Relaxed surfaces of KTlLa4O4Te3 (Cmmm)

Miller indices refer to the conventional cell with roughly a = 38.0 Å, b = 5.9 Å, c = 5.9 Å. A slab's termination, or an adsorbate's site, needn't be the most stable one. Unless it was free, the lattice is the bulk crystal's, which may come from another functional.

A (100) slab (2 K, 8 La, 8 O, 6 Te and 2 Tl atoms), relaxed in r2SCAN:
26
Lattice="5.8749 0 0 0 5.8824 0 0 0 32.3651" pbc="T T F"
K 0 0 7.826
Tl 2.937 2.941 7.986
Te 2.937 0 9.634
Te 0 2.941 9.636
La 0 0 11.709
La 2.937 2.941 11.743
O 1.469 1.47 12.91
O 4.406 1.47 12.91
O 1.469 4.412 12.91
O 4.406 4.412 12.91
La 2.937 0 14.093
La 0 2.941 14.093
Te 0 0 16.183
Te 2.937 2.941 16.183
La 2.937 0 18.272
La 0 2.941 18.272
O 1.469 1.47 19.455
O 4.406 1.47 19.455
O 1.469 4.412 19.455
O 4.406 4.412 19.455
La 2.937 2.941 20.622
La 0 0 20.656
Te 2.937 0 22.731
Te 0 2.941 22.729
Tl 2.937 2.941 24.379
K 0 0 24.539

A (711) slab (8 K, 32 La, 32 O, 24 Te and 8 Tl atoms), relaxed in r2SCAN with the first 40 atoms held:
104
Lattice="8.3136 0 0 2.0599 23.9138 0 0 0 28.7763" pbc="T T F"
La 4.146 8.583 12.142
La 8.303 8.61 12.162
La 2.07 5.448 12.357
La 6.227 5.457 12.365
O 2.052 22.58 12.396
O 6.219 22.58 12.396
Te 4.152 2.529 12.739
Te 8.308 2.529 12.739
O 4.144 6.392 13.081
O 8.31 6.392 13.081
La 4.136 23.514 13.113
La 8.292 23.524 13.12
La 2.06 20.362 13.315
La 6.217 20.389 13.336
Te 4.141 17.412 13.672
Te 8.298 17.5 13.74
O 4.138 21.312 14.049
O 8.295 21.318 14.042
K 6.222 14.748 14.249
Tl 4.146 11.552 14.418
Tl 2.065 14.891 14.358
K 8.303 11.695 14.527
O 2.073 5.13 14.727
O 6.23 5.125 14.734
Te 6.227 8.943 15.037
Te 2.07 9.031 15.104
La 8.308 6.054 15.441
La 4.152 6.081 15.461
La 2.076 2.928 15.664
La 6.233 2.919 15.656
O 2.067 20.051 15.695
O 6.215 20.051 15.695
Te 0 0 16.038
Te 4.157 0 16.038
O 4.159 3.863 16.38
O 8.306 3.863 16.38
La 4.141 20.995 16.419
La 8.298 20.985 16.412
La 6.222 17.833 16.614
La 2.065 17.86 16.635
K 8.074 16.188 6.846
Tl 4.641 16.071 7.534
O 2.079 9.946 8.129
Te 6.372 13.538 8.129
O 6.216 9.847 8.171
Te 2.21 14.726 8.482
La 8.293 10.789 8.743
La 4.183 10.831 8.786
La 6.223 7.719 9.134
La 2.072 7.768 9.133
O 4.149 1.178 9.191
O 8.302 1.175 9.191
Te 4.139 5.01 9.439
Te 8.311 5.004 9.434
O 4.143 8.731 9.735
O 8.305 8.715 9.728
La 2.072 2.11 9.807
La 6.221 2.112 9.809
La 2.046 22.935 10.093
La 6.207 22.915 10.093
Tl 6.144 17.956 10.23
Te 8.259 20.23 10.152
Te 4.095 20.233 10.322
K 1.936 17.485 10.711
Tl 8.233 14.129 10.79
O 4.125 23.874 10.753
O 8.288 23.872 10.755
K 4.296 14.224 11.09
O 2.064 7.649 11.439
O 6.227 7.639 11.435
Te 1.98 11.509 11.446
Te 6.153 11.4 11.702
Te 8.372 15.043 17.074
Te 4.232 14.934 17.33
O 4.148 18.794 17.337
O 8.298 18.804 17.341
K 1.916 12.218 17.686
O 2.086 2.569 18.024
O 6.237 2.57 18.021
Tl 6.292 12.314 17.986
K 4.275 8.958 18.066
Te 2.116 6.209 18.454
Tl 8.381 8.487 18.546
Te 6.266 6.213 18.624
La 4.165 3.508 18.683
La 8.318 3.528 18.684
La 2.08 0.419 18.969
La 6.244 0.417 18.967
O 2.069 17.712 19.042
O 6.22 17.727 19.049
Te 2.073 21.433 19.337
Te 6.214 21.439 19.342
O 4.163 1.354 19.585
O 8.317 1.351 19.585
La 4.139 18.674 19.643
La 8.302 18.724 19.642
La 2.028 15.612 19.991
La 6.232 15.654 20.033
Te 4.001 11.716 20.295
Te 8.153 12.905 20.647
O 4.132 16.497 20.647
O 8.309 16.596 20.605
Tl 1.571 10.372 21.243
K 6.451 10.255 21.931

A (711) slab (8 K, 32 La, 32 O, 24 Te and 8 Tl atoms), relaxed in r2SCAN with the first 42 atoms held:
104
Lattice="8.3136 0 0 2.0599 23.9138 0 0 0 29.1458" pbc="T T F"
O 2.073 5.13 12.106
O 6.23 5.125 12.114
Te 6.227 8.943 12.416
Te 2.07 9.031 12.483
La 4.152 6.081 12.841
La 8.308 6.054 12.82
La 2.076 2.928 13.043
La 6.233 2.919 13.036
O 2.067 20.051 13.074
O 6.215 20.051 13.075
Te 0 0 13.417
Te 4.157 0 13.417
O 4.159 3.863 13.759
O 8.306 3.863 13.76
La 4.141 20.995 13.798
La 8.298 20.985 13.791
La 6.222 17.833 13.993
La 2.065 17.86 14.014
Te 8.303 14.883 14.351
Te 4.146 14.971 14.418
O 4.144 18.789 14.72
O 8.3 18.783 14.728
K 2.07 12.219 14.927
Tl 6.227 12.362 15.037
Tl 8.308 9.023 15.096
K 4.152 9.166 15.206
O 2.078 2.596 15.413
O 6.235 2.601 15.405
Te 2.076 6.414 15.715
Te 6.233 6.502 15.782
La 4.157 3.525 16.119
La 8.314 3.552 16.14
La 2.081 0.39 16.335
La 6.238 0.399 16.342
O 2.063 17.522 16.374
O 6.229 17.522 16.373
Te 2.065 21.385 16.716
Te 6.222 21.385 16.716
O 4.155 1.334 17.059
O 8.321 1.334 17.058
La 4.146 18.456 17.09
La 8.303 18.466 17.097
K 4.267 13.391 7.343
K 1.821 17.369 7.982
Te 4.268 19.805 7.977
Tl 8.902 13.54 8.332
Tl 5.455 17.091 8.477
O 2.081 7.429 8.918
O 6.259 7.515 8.888
Te 2.35 11.096 8.883
Te 6.567 11.897 9.139
La 4.166 8.334 9.5
La 8.353 8.4 9.537
La 2.077 5.253 9.816
La 6.248 5.29 9.822
O 2.054 22.665 9.923
O 6.239 22.704 9.947
Te 4.163 2.555 10.119
Te 8.312 2.554 10.12
O 4.166 6.247 10.43
O 8.316 6.272 10.434
La 4.135 23.562 10.448
La 8.311 23.564 10.546
Te 7.936 17.645 10.578
La 2.108 20.484 10.691
La 6.179 20.527 10.681
Te 3.705 17.288 11.164
Tl 1.552 15.082 11.306
K 5.999 14.732 11.391
O 8.308 21.35 11.406
O 4.128 21.392 11.463
Tl 4.159 11.538 11.584
K 8.414 11.68 11.891
La 2.058 15.316 17.218
La 6.207 15.35 17.224
Te 8.123 12.613 17.67
O 8.301 16.26 17.948
Te 4.003 12.079 18.02
O 4.131 16.222 17.974
Tl 1.526 9.951 18.175
K 6.16 9.392 18.414
O 2.088 0.032 18.703
O 6.25 0.034 18.704
Te 6.292 3.686 19.145
Tl 4.212 5.96 19.135
K 8.574 6.433 19.066
Te 2.132 3.647 19.185
La 4.172 1.004 19.36
La 8.328 0.987 19.358
O 2.059 15.133 19.647
O 6.213 15.142 19.647
La 4.155 21.808 19.644
La 8.304 21.808 19.645
Te 2.076 18.849 19.996
Te 6.207 18.846 19.989
La 4.139 16.077 20.279
La 8.298 16.161 20.254
O 2.07 22.724 20.257
O 6.23 22.722 20.258
La 6.304 13.049 20.58
La 2.015 13.058 20.638
Te 8.446 10.194 20.936
O 4.151 13.866 21.221
O 8.288 14.028 21.237

A (511) slab (6 K, 24 La, 24 O, 18 Te and 6 Tl atoms), relaxed in r2SCAN with the first 36 atoms held:
78
Lattice="8.3136 0 0 -2.0917 21.6378 0 0 0 26.5781" pbc="T T F"
K 6.233 10.31 11.096
O 0.007 1.874 11.215
O 4.155 1.874 11.216
Tl 2.076 10.468 11.182
Te 2.07 19.641 11.466
Te 6.227 19.641 11.466
O 2.078 15.771 11.716
O 6.225 15.771 11.717
Tl 4.157 7.177 11.75
K 0 7.335 11.836
La -0.005 16.804 12.282
La 4.152 16.815 12.288
Te 6.238 4.693 12.759
Te 2.081 4.79 12.812
O 2.084 0.878 13.034
O 6.24 0.873 13.043
La 2.076 13.75 12.979
La 6.233 13.72 12.963
O -0.003 14.771 13.544
O 4.154 14.775 13.535
La 0.005 1.899 13.599
La 4.162 1.929 13.615
Te 0 10.859 13.766
Te 4.157 10.956 13.819
La -0.005 20.482 14.296
La 4.152 20.472 14.29
K 2.081 8.314 14.742
Tl 6.238 8.471 14.828
O 2.078 21.515 14.861
O 6.225 21.515 14.862
Te 2.076 17.645 15.112
Te 6.233 17.645 15.112
Tl 0.005 5.181 15.396
O 2.074 13.775 15.363
O 6.24 13.775 15.362
K 4.162 5.339 15.482
Tl 0.09 8.277 7.613
K 3.772 9.346 8.017
Te 6.215 21.302 7.994
O 6.23 17.504 8.171
O 2.073 17.747 8.208
La -0.105 18.585 8.672
La 4.249 18.583 8.677
Te 2.097 6.556 9.129
Te 6.143 7.132 9.213
La 6.231 15.511 9.436
La 2.072 15.633 9.412
O 6.23 2.971 9.546
O 2.089 2.919 9.58
O 4.162 16.643 9.909
O -0.016 16.654 9.908
La 0.023 3.901 9.972
La 4.152 3.885 10.03
Te 4.118 12.924 9.976
Te 0.04 12.991 10.119
La 2.031 0.873 10.627
La 6.29 0.91 10.624
La -0.051 14.775 15.949
La 4.203 14.74 15.951
Te 2.077 2.66 16.458
La 2.062 11.731 16.508
Te 6.241 2.727 16.603
La 6.245 11.791 16.666
O -0.012 20.629 16.671
O 4.155 20.64 16.669
O 0.012 12.731 17.002
O 4.139 12.68 17.035
La 0.006 0.138 17.145
La 4.161 0.008 17.164
Te 4.24 8.529 17.371
Te -0.036 9.084 17.431
La -0.108 18.697 17.904
La 4.248 18.698 17.899
O 2.072 19.542 18.367
O 6.228 19.771 18.408
K 6.605 6.296 18.556
Te 6.217 15.969 18.581
Tl 1.98 7.395 18.977

A (311) slab (6 K, 24 La, 24 O, 18 Te and 6 Tl atoms), relaxed in r2SCAN with the first 32 atoms held:
78
Lattice="8.3136 0 0 2.0705 19.977 0 0 0 27.5886" pbc="T T F"
Te 4.152 13.059 11.735
Te 0 0 11.82
Te 4.157 0 11.82
Te 8.308 13.164 11.769
Te 2.076 6.813 11.87
Te 6.233 6.918 11.905
O 2.078 3.109 12.846
O 6.235 3.112 12.837
O 2.078 16.218 12.772
O 6.225 16.218 12.773
La 4.152 17.348 13.144
La 8.308 17.336 13.14
La 4.157 4.219 13.206
La 8.314 4.252 13.217
K 6.233 10.735 13.159
Tl 2.076 10.905 13.215
La 2.081 1.332 14.445
La 6.238 1.343 14.449
Tl 4.157 7.774 14.374
K 8.314 7.945 14.43
La 6.233 14.428 14.372
La 2.076 14.46 14.383
O 4.154 15.57 14.742
O 4.155 2.462 14.816
O 8.321 2.462 14.816
O 8.311 15.567 14.751
Te 8.314 11.762 15.684
Te 4.157 11.867 15.718
Te 6.238 5.515 15.819
Te 2.076 18.68 15.769
Te 6.233 18.68 15.769
Te 2.081 5.621 15.854
Te 4.032 14.514 7.849
Te 4.148 1.133 8.117
Te 1.677 8.322 8.148
K 1.43 11.912 8.251
Tl 5.413 12.182 8.948
O 6.281 17.418 8.984
O 2.043 17.653 8.986
O 2.043 4.449 9.054
O 6.21 4.629 9.071
La 4.248 18.413 9.131
La 4.047 5.455 9.306
La 8.235 18.539 9.312
La 8.346 5.499 9.394
La 2.117 15.735 10.431
La 2.116 2.596 10.505
La 6.165 2.693 10.467
K 4.034 9.317 10.506
La 6.203 15.653 10.483
Tl 8.563 9.172 10.737
O 8.302 3.687 10.839
O 4.168 16.844 10.839
O 8.306 16.778 10.816
O 4.132 3.791 10.885
O 6.227 14.887 16.696
O 2.091 1.84 16.755
O 6.208 1.904 16.783
O 2.081 14.992 16.756
K 2.247 9.325 17.047
Tl 5.987 9.456 16.982
La 4.097 3.078 17.122
La 8.246 15.983 17.121
La 4.223 16.077 17.084
La 8.332 2.897 17.166
La 2.148 13.184 18.162
La 6.127 0.147 18.281
Tl 8.683 6.589 18.309
La 6.162 13.211 18.307
La 2.173 0.24 18.428
O 8.331 14.048 18.518
O 4.136 14.227 18.532
O 8.277 0.994 18.593
O 4.178 1.288 18.624
Te 4.45 10.401 19.512
Te 6.229 17.543 19.481
Te 1.811 4.325 19.687
K 4.097 6.953 20.191

A (310) slab (4 K, 16 La, 16 O, 12 Te and 4 Tl atoms), relaxed in r2SCAN with the first 24 atoms held:
52
Lattice="5.8749 0 0 0 20.9298 0 0 0 25.4039" pbc="T T F"
Tl 2.937 6.18 10.583
La 2.937 13.183 10.571
O 1.465 1.11 11.322
O 4.41 1.11 11.322
Te 0 4.744 11.251
O 1.465 14.86 11.41
O 4.41 14.86 11.41
Te 0 18.45 11.366
Te 0 11.226 11.481
Tl 2.937 9.79 12.149
La 2.937 2.787 12.161
La 2.937 16.549 12.25
La 0 0.65 13.154
K 0 7.583 13.175
La 0 14.392 13.253
O 1.465 2.348 13.983
O 4.41 2.348 13.983
Te 2.937 5.884 13.965
Te 2.937 19.69 14.033
Te 2.937 12.566 14.101
O 1.465 16.102 14.083
O 4.41 16.102 14.083
La 0 4.058 14.813
K 0 10.867 14.891
K 0 4.983 7.639
La 0 19.153 8.199
La 0 11.905 8.31
Te 2.937 3.519 8.563
Te 2.937 9.927 8.606
Te 2.937 17.221 8.59
O 1.35 20.737 8.75
O 4.525 20.737 8.75
O 1.35 13.473 8.893
O 4.525 13.473 8.893
La 0 1.562 9.523
K 0 8.278 9.619
La 0 15.255 9.608
La 2.937 20.363 10.396
La 0 17.761 15.015
Tl 2.937 8.696 15.643
La 2.937 1.961 15.795
La 2.937 15.656 15.903
O 1.577 3.742 16.525
O 4.298 3.742 16.525
Te 0 7.415 16.7
O 1.592 17.427 16.657
O 4.283 17.427 16.657
Te 0 0.015 16.78
Te 0 13.756 16.839
La 2.937 5.283 17.117
La 2.937 18.995 17.226
Tl 2.937 12.064 17.297

A (111) slab (6 K, 24 La, 24 O, 18 Te and 6 Tl atoms), relaxed in r2SCAN with the first 42 atoms held:
78
Lattice="8.3136 0 0 -2.0811 19.0924 0 0 0 30.8087" pbc="T T F"
O 2.074 15.611 12.302
O 6.24 15.611 12.302
La 0 16.794 12.431
La 4.157 16.782 12.43
La 2.081 1.846 12.885
La 6.238 1.858 12.887
O 0.007 3.029 13.015
O 4.155 3.028 13.015
Te 6.238 6.224 13.365
Te 2.081 6.333 13.377
K 2.081 10.327 13.814
Tl 6.238 10.506 13.834
La 2.081 14.191 14.237
La 6.238 14.225 14.241
O 0.003 15.386 14.363
O 4.159 15.385 14.373
Te 2.081 18.64 14.724
Te 6.238 18.64 14.724
O 2.084 2.803 15.076
O 6.24 2.802 15.086
La 0.005 3.962 15.208
La 4.162 3.996 15.212
Tl 0.005 7.682 15.615
K 4.162 7.86 15.635
Te 4.162 11.854 16.072
Te 0.005 11.964 16.084
O 2.088 15.159 16.434
O 6.236 15.159 16.434
La 0.005 16.329 16.562
La 4.162 16.341 16.564
La 2.086 1.405 17.019
La 6.243 1.394 17.018
O 0.003 2.576 17.147
O 4.17 2.576 17.147
Te 2.086 5.771 17.497
Te 6.243 5.881 17.509
K 6.243 9.875 17.946
Tl 2.086 10.053 17.966
La 6.243 13.739 18.369
La 2.086 13.773 18.373
O 0.008 14.932 18.505
O 4.165 14.933 18.495
Te 0.185 13.047 8.007
K 5.964 10.536 8.744
Te 5.848 6.87 9.397
Tl 1.524 10.974 9.711
La 2.079 14.996 10.051
La 6.301 14.65 10.192
O 4.255 15.79 10.292
O -0.054 15.806 10.396
Te 2.069 19.076 10.821
O 6.293 3.32 11.094
O 2.02 3.458 11.084
La 4.198 4.284 11.087
La -0.06 4.455 11.217
Te 3.931 12.41 11.414
K -0.13 8.395 11.475
Tl 4.391 8.271 11.705
Te -0.275 12.279 12.068
Te 2.065 18.191 18.721
Te 6.239 18.17 19.055
O 2.088 2.426 19.174
O 6.237 2.355 19.17
La -0.032 3.542 19.337
La 4.196 3.597 19.272
Tl 4.942 7.314 20.032
Te 0.24 11.316 20.1
O 2.123 14.791 20.425
O 6.208 14.851 20.481
K 0.533 7.74 20.628
La 4.104 15.911 20.596
La 0.062 15.755 20.65
La 2.162 1.021 21.018
O 4.122 2.17 21.094
La 6.171 1.197 21.179
O 0.052 1.989 21.165
Te 6.322 5.255 21.603
Te 2.104 17.818 22.633

A (111) slab (10 K, 40 La, 40 O, 30 Te and 10 Tl atoms), relaxed in r2SCAN with the first 42 atoms held:
130
Lattice="8.3136 0 0 -2.0811 19.0924 0 0 0 39.073" pbc="T T F"
O 2.088 15.159 16.434
O 6.236 15.159 16.434
La 0.005 16.329 16.562
La 4.162 16.341 16.564
La 2.086 1.405 17.019
La 6.243 1.394 17.018
O 0.003 2.576 17.147
O 4.17 2.576 17.147
Te 2.086 5.771 17.497
Te 6.243 5.881 17.509
K 6.243 9.875 17.946
Tl 2.086 10.053 17.966
La 6.243 13.739 18.369
La 2.086 13.773 18.373
O 0.008 14.932 18.505
O 4.165 14.933 18.495
Te 2.086 18.187 18.857
Te 6.243 18.187 18.857
O 2.089 2.349 19.218
O 6.246 2.35 19.208
La 0.011 3.544 19.344
La 4.167 3.51 19.34
Tl 4.167 7.229 19.747
K 0.011 7.408 19.767
Te 0.011 11.401 20.204
Te 4.167 11.511 20.216
O 2.084 14.706 20.566
O 6.251 14.706 20.566
La 0.011 15.889 20.696
La 4.167 15.877 20.694
La 2.092 0.941 21.15
La 6.248 0.953 21.151
O 0.018 2.123 21.279
O 4.165 2.123 21.279
Te 6.248 5.318 21.629
Te 2.092 5.428 21.641
K 2.092 9.422 22.078
Tl 6.248 9.601 22.098
La 2.092 13.286 22.502
La 6.248 13.32 22.505
O 0.013 14.481 22.628
O 4.17 14.48 22.637
Te 0.011 13.225 7.953
K 5.879 10.617 8.652
Te 5.822 6.862 9.41
Tl 1.303 11.041 9.508
La 2.039 15.059 9.977
La 6.26 14.69 10.223
O 4.231 15.842 10.285
O -0.072 15.829 10.449
Te 2.05 19.084 10.89
Te 3.752 12.404 10.977
O 6.241 3.375 11.108
O 2.035 3.512 11.062
La 4.186 4.404 11.086
La -0.083 4.463 11.219
K -0.206 8.489 11.348
Tl 4.644 8.33 11.795
Te -0.51 12.141 12.094
O 2.066 15.561 12.31
O 6.208 15.625 12.375
La 4.098 16.755 12.414
La 0.044 16.801 12.484
La 6.151 1.903 12.902
La 2.138 1.966 12.851
O -0.005 3.024 13.016
Te 2.149 6.542 12.974
O 4.151 3.15 13.067
K 2.232 10.408 13.358
Te 6.377 6.168 13.503
Tl 6.537 10.303 14.211
La 2.064 14.177 14.237
La 6.234 14.215 14.259
O 4.126 15.332 14.382
O 0.016 15.354 14.403
Te 6.225 18.706 14.476
Te 2.074 18.637 14.886
O 6.226 2.818 15.122
O 2.094 2.852 15.092
La -0.002 3.96 15.241
La 4.172 4.041 15.279
Tl 0.053 7.698 15.52
K 4.09 7.912 15.541
Te 4.218 11.837 15.854
Te 0.156 11.97 16.171
Te 2.099 17.754 22.91
Te 6.258 17.742 23.041
O 6.263 1.9 23.324
O 2.114 1.967 23.343
La 4.225 3.102 23.445
La 0.007 3.067 23.461
Tl -0.218 6.859 23.671
Te -0.094 11.134 24.212
K 3.903 6.893 24.275
Te 4.14 10.843 24.636
O 2.095 14.25 24.664
O 6.253 14.282 24.703
La 4.163 15.423 24.817
La 0.032 15.456 24.795
La 2.13 0.546 25.266
La 6.268 0.5 25.279
O 0.036 1.699 25.393
O 4.209 1.73 25.367
Te 6.444 4.999 25.631
Tl 1.642 8.988 25.974
K 6.434 8.834 26.232
La 2.063 12.819 26.598
La 6.311 12.892 26.667
O 4.183 13.968 26.722
O 0.032 14.057 26.725
Te 2.216 5.18 26.835
Te 2.085 17.3 26.916
O 6.286 1.421 27.43
O 2.125 1.488 27.426
Te 6.245 17.26 27.364
La 4.235 2.673 27.6
La 0.019 2.637 27.658
Tl 4.905 6.44 28.229
Te 0.28 10.435 28.307
O 2.128 13.877 28.646
O 6.252 13.978 28.761
La 4.119 14.978 28.822
La 0.108 14.885 28.894
La 2.191 0.077 29.274
K 0.327 6.903 29.35
La 6.224 0.268 29.444
O 0.1 1.079 29.449
O 4.152 1.193 29.363
Te 6.249 4.279 29.818
Te 2.144 16.876 30.865

A (311) slab (6 K, 24 La, 24 O, 18 Te and 6 Tl atoms), relaxed in r2SCAN with the first 32 atoms held:
78
Lattice="8.3136 0 0 2.0705 19.977 0 0 0 27.6576" pbc="T T F"
Te 8.303 14.356 11.769
Te 4.146 14.461 11.804
Te 4.152 1.297 11.854
Te 8.308 1.297 11.854
Te 6.227 8.11 11.905
Te 2.07 8.215 11.939
O 2.063 17.515 12.807
O 6.229 17.515 12.807
O 2.073 4.41 12.872
O 6.23 4.407 12.881
La 8.308 5.517 13.24
K 2.07 12.032 13.193
Tl 6.227 12.203 13.249
La 4.146 18.634 13.174
La 8.303 18.645 13.178
La 4.152 5.549 13.251
Tl 8.308 9.072 14.408
La 2.07 15.725 14.407
La 6.227 15.758 14.417
La 2.076 2.641 14.483
La 6.233 2.629 14.48
K 4.152 9.242 14.464
O 4.149 16.865 14.786
O 8.306 16.868 14.777
O 4.159 3.759 14.851
O 8.306 3.759 14.851
Te 4.152 13.059 15.718
Te 0 0 15.803
Te 4.157 0 15.803
Te 8.308 13.164 15.753
Te 2.076 6.813 15.854
Te 6.233 6.918 15.888
Te 2.109 9.12 7.927
Te 3.971 15.725 7.967
Te 8.291 2.429 8.141
O 1.99 18.759 9.019
O 6.22 18.957 8.997
O 2.118 5.608 9.105
O 6.224 5.808 9.054
K 6.093 13.345 9.055
La 4.012 19.746 9.146
La 8.412 6.622 9.244
Tl 2.468 13.405 9.279
La 8.349 19.852 9.335
La 4.11 6.686 9.387
Tl 3.733 10.321 10.16
K 8.297 10.5 10.405
La 6.143 17.083 10.449
La 6.295 3.952 10.526
La 2.08 16.976 10.503
La 2.03 3.827 10.566
O 8.277 18.081 10.841
O 4.157 4.947 10.905
O 8.332 5.042 10.935
O 4.115 18.184 10.865
O 2.078 16.229 16.731
O 6.216 16.33 16.745
O 2.066 3.085 16.796
O 6.263 3.189 16.822
La 8.351 17.327 17.121
La 4.09 17.456 17.081
La 4.129 4.165 17.211
La 8.379 4.311 17.158
K 6.179 10.732 17.274
Tl 2.395 11.048 17.424
La 6.142 14.578 18.248
La 6.34 1.419 18.328
Tl 3.825 7.872 18.321
La 1.989 1.519 18.506
La 2.137 14.755 18.529
O 4.198 2.261 18.637
O 8.243 15.493 18.619
O 4.194 15.701 18.572
O 8.291 2.547 18.671
K 8.56 7.987 18.652
Te 2.057 18.818 19.524
Te 2.351 5.556 19.681
Te 4.007 12.19 19.721
